Relaxed structures: Pnma SrCaGe(100) on R-3m CdCl2(0001)

2 cells of SrCaGe(100) on 7 of CdCl2(0001), with [010] along [41-50]; the film is strained by +3.2% and −3.5% in the plane and +0.3% along its normal. The learned potential PET-MAD placed the film on the substrate, for up to three pairs of terminations. DFT then relaxed up to 6 Å on each side of the interface, with the rest of the substrate held and the rest of the film rigid, and the same atoms of each slab alone.

The interface (24 Ca, 28 Cd, 56 Cl, 24 Ge and 24 Sr atoms), relaxed in r2SCAN+rVV10:
156
Lattice="-1.9201 9.977 0 -7.6803 -6.6513 0 0 0 60.48" pbc="T T F"
Cl -7.683 -2.219 7.166
Cl -3.843 -2.219 7.166
Cl -5.763 1.107 7.166
Cl -1.923 1.107 7.166
Cl -7.683 4.432 7.166
Cl -3.843 4.432 7.166
Cl -1.923 7.758 7.166
Cd -5.762 -3.326 8.61
Cd -7.682 -0.001 8.61
Cd -3.842 -0.001 8.61
Cd -0.002 -0.001 8.61
Cd -5.762 3.325 8.61
Cd -1.922 3.325 8.61
Cd -3.842 6.65 8.61
Cl -7.683 -4.435 10.045
Cl -5.763 -1.109 10.045
Cl -1.923 -1.109 10.045
Cl -7.683 2.217 10.045
Cl -3.843 2.217 10.045
Cl -5.763 5.542 10.045
Cl -1.923 5.542 10.045
Cl -5.76 -3.326 13.007
Cl -7.68 0 13.007
Cl -3.84 0 13.007
Cl 0 0 13.007
Cl -5.76 3.326 13.007
Cl -1.92 3.326 13.007
Cl -3.84 6.651 13.007
Cd -7.68 -4.434 14.447
Cd -5.76 -1.109 14.447
Cd -1.92 -1.109 14.447
Cd -7.68 2.217 14.447
Cd -3.84 2.217 14.447
Cd -5.76 5.543 14.447
Cd -1.92 5.543 14.447
Cl -7.68 -2.217 15.886
Cl -3.84 -2.217 15.886
Cl -5.76 1.109 15.886
Cl -1.92 1.109 15.886
Cl -7.68 4.434 15.886
Cl -3.84 4.434 15.886
Cl -1.92 7.76 15.886
Cl -7.68 -4.434 18.799
Cl -5.76 -1.109 18.799
Cl -1.92 -1.109 18.799
Cl -7.68 2.217 18.799
Cl -3.84 2.217 18.799
Cl -5.76 5.543 18.799
Cl -1.92 5.543 18.799
Cd -7.68 -2.217 20.239
Cd -3.84 -2.217 20.239
Cd -5.76 1.109 20.239
Cd -1.92 1.109 20.239
Cd -7.68 4.434 20.239
Cd -3.84 4.434 20.239
Cd -1.92 7.76 20.239
Cl -5.76 -3.326 21.678
Cl -7.68 0 21.678
Cl -3.84 0 21.678
Cl 0 0 21.678
Cl -5.76 3.326 21.678
Cl -1.92 3.326 21.678
Cl -3.84 6.651 21.678
Cl -7.713 -2.289 24.472
Cl -1.976 7.766 24.501
Cl -3.774 -2.214 24.563
Cl -1.882 1.148 24.551
Cl -5.666 1.199 24.553
Cl -7.605 4.351 24.629
Cl -3.871 4.469 24.686
Cd -7.665 -0.001 25.698
Cd -5.732 -3.328 25.84
Cd -3.779 0.018 25.934
Cd -1.936 9.949 25.949
Cd -1.929 3.356 26.013
Cd -3.809 6.688 26.08
Cd -5.718 3.287 26.187
Cl -5.801 -1.052 27.349
Cl -7.611 -4.404 27.438
Cl -1.933 -1.069 27.539
Cl -1.806 5.589 27.506
Cl -3.73 2.127 27.612
Cl -7.749 2.193 27.556
Cl -5.75 5.527 27.678
Sr -7.26 -0.051 29.827
Sr -6.124 -5.161 29.89
Ca -3.494 0.644 30.407
Ca -4.474 5.62 30.461
Ge -4.905 -2.243 31.236
Ge -5.854 2.724 31.265
Ge -0.968 1.091 31.836
Ge -1.949 6.091 31.863
Ca -7.733 -2.79 32.281
Ca -8.693 2.195 32.348
Sr -2.445 -1.759 33.256
Sr -3.397 3.216 33.268
Sr -6.022 0.117 33.61
Sr -6.995 5.121 33.647
Ca -0.848 1.127 34.795
Ca -1.807 6.113 34.806
Ge -7.475 -2.737 35.397
Ge -8.435 2.251 35.397
Ge -3.635 0.589 35.732
Ge -4.595 5.578 35.732
Ca -4.676 -2.204 36.377
Ca -5.636 2.785 36.377
Sr -2.232 3.452 37.426
Sr -3.192 8.441 37.426
Sr -6.26 -5.1 37.758
Sr -7.22 -0.111 37.758
Ca -3.814 0.557 38.805
Ca -4.774 5.546 38.805
Ge -4.855 -2.238 39.449
Ge -5.815 2.751 39.449
Ge -1.014 1.089 39.793
Ge -1.974 6.077 39.793
Ca -7.655 -2.77 40.438
Ca -8.615 2.218 40.438
Sr -2.419 -1.774 41.485
Sr -3.379 3.214 41.485
Sr -6.068 0.124 41.815
Sr -7.028 5.112 41.815
Ca -0.837 1.121 42.866
Ca -1.797 6.11 42.866
Ge -7.475 -2.737 43.512
Ge -8.435 2.251 43.512
Ge -3.635 0.589 43.848
Ge -4.595 5.578 43.848
Ca -4.676 -2.204 44.493
Ca -5.636 2.785 44.493
Sr -2.232 3.452 45.542
Sr -3.192 8.441 45.542
Sr -6.26 -5.1 45.874
Sr -7.22 -0.111 45.874
Ca -3.814 0.557 46.921
Ca -4.774 5.546 46.921
Ge -4.855 -2.238 47.565
Ge -5.815 2.751 47.565
Ge -1.014 1.089 47.909
Ge -1.974 6.077 47.909
Ca -7.649 -2.777 48.468
Ca -8.609 2.211 48.468
Sr -2.412 -1.764 49.59
Sr -3.372 3.224 49.59
Sr -6.06 0.116 49.958
Sr -7.02 5.105 49.958
Ca -0.753 1.143 50.952
Ca -1.713 6.131 50.952
Ge -7.532 -2.748 51.431
Ge -8.492 2.24 51.431
Ge -3.588 0.594 52.148
Ge -4.548 5.583 52.148
Ca -4.968 -2.264 52.661
Ca -5.929 2.725 52.661
Sr -2.303 3.423 53.357
Sr -3.263 8.411 53.357

The strained slab of Pnma SrCaGe(100) alone (24 Ca, 24 Ge and 24 Sr atoms), relaxed in r2SCAN+rVV10:
72
Lattice="-1.9201 9.977 0 -7.6803 -6.6513 0 0 0 38.4" pbc="T T F"
Sr -6.168 -5.067 7.476
Sr -7.127 -0.079 7.477
Ca -3.494 0.619 8.115
Ca -4.455 5.606 8.115
Ge -4.896 -2.238 8.693
Ge -5.855 2.75 8.691
Ge -0.946 1.112 9.39
Ge -1.906 6.101 9.39
Ca -7.736 -2.782 9.866
Ca -8.694 2.206 9.866
Sr -2.447 -1.767 10.851
Sr -3.409 3.221 10.852
Sr -6.072 0.122 11.254
Sr -7.033 5.113 11.254
Ca -1.812 6.117 12.35
Ca -0.852 1.128 12.35
Ge -7.473 -2.733 12.947
Ge -8.433 2.256 12.947
Ge -3.633 0.594 13.283
Ge -4.593 5.582 13.283
Ca -4.674 -2.199 13.928
Ca -5.634 2.789 13.928
Sr -2.23 3.457 14.977
Sr -3.19 8.445 14.977
Sr -6.258 -5.096 15.309
Sr -7.218 -0.107 15.309
Ca -3.812 0.562 16.356
Ca -4.772 5.55 16.356
Ge -4.853 -2.233 17
Ge -5.813 2.755 17
Ge -1.012 1.093 17.344
Ge -1.972 6.081 17.344
Ca -7.653 -2.766 17.988
Ca -8.613 2.223 17.988
Sr -2.417 -1.77 19.036
Sr -3.377 3.219 19.036
Sr -6.066 0.128 19.365
Sr -7.026 5.116 19.365
Ca -0.835 1.125 20.416
Ca -1.795 6.114 20.416
Ge -7.473 -2.733 21.063
Ge -8.433 2.256 21.063
Ge -3.633 0.594 21.398
Ge -4.593 5.582 21.398
Ca -4.674 -2.199 22.043
Ca -5.634 2.789 22.043
Sr -2.23 3.457 23.093
Sr -3.19 8.445 23.093
Sr -6.258 -5.096 23.424
Sr -7.218 -0.107 23.424
Ca -3.812 0.562 24.471
Ca -4.772 5.55 24.471
Ge -4.853 -2.233 25.115
Ge -5.813 2.755 25.115
Ge -1.012 1.093 25.459
Ge -1.972 6.081 25.459
Ca -7.647 -2.773 26.019
Ca -8.607 2.216 26.019
Sr -2.41 -1.76 27.14
Sr -3.37 3.229 27.14
Sr -6.058 0.121 27.509
Sr -7.018 5.109 27.509
Ca -0.751 1.147 28.502
Ca -1.711 6.136 28.502
Ge -7.53 -2.744 28.981
Ge -8.49 2.244 28.981
Ge -3.586 0.599 29.699
Ge -4.546 5.587 29.699
Ca -4.966 -2.259 30.212
Ca -5.926 2.729 30.212
Sr -2.3 3.427 30.908
Sr -3.26 8.415 30.908
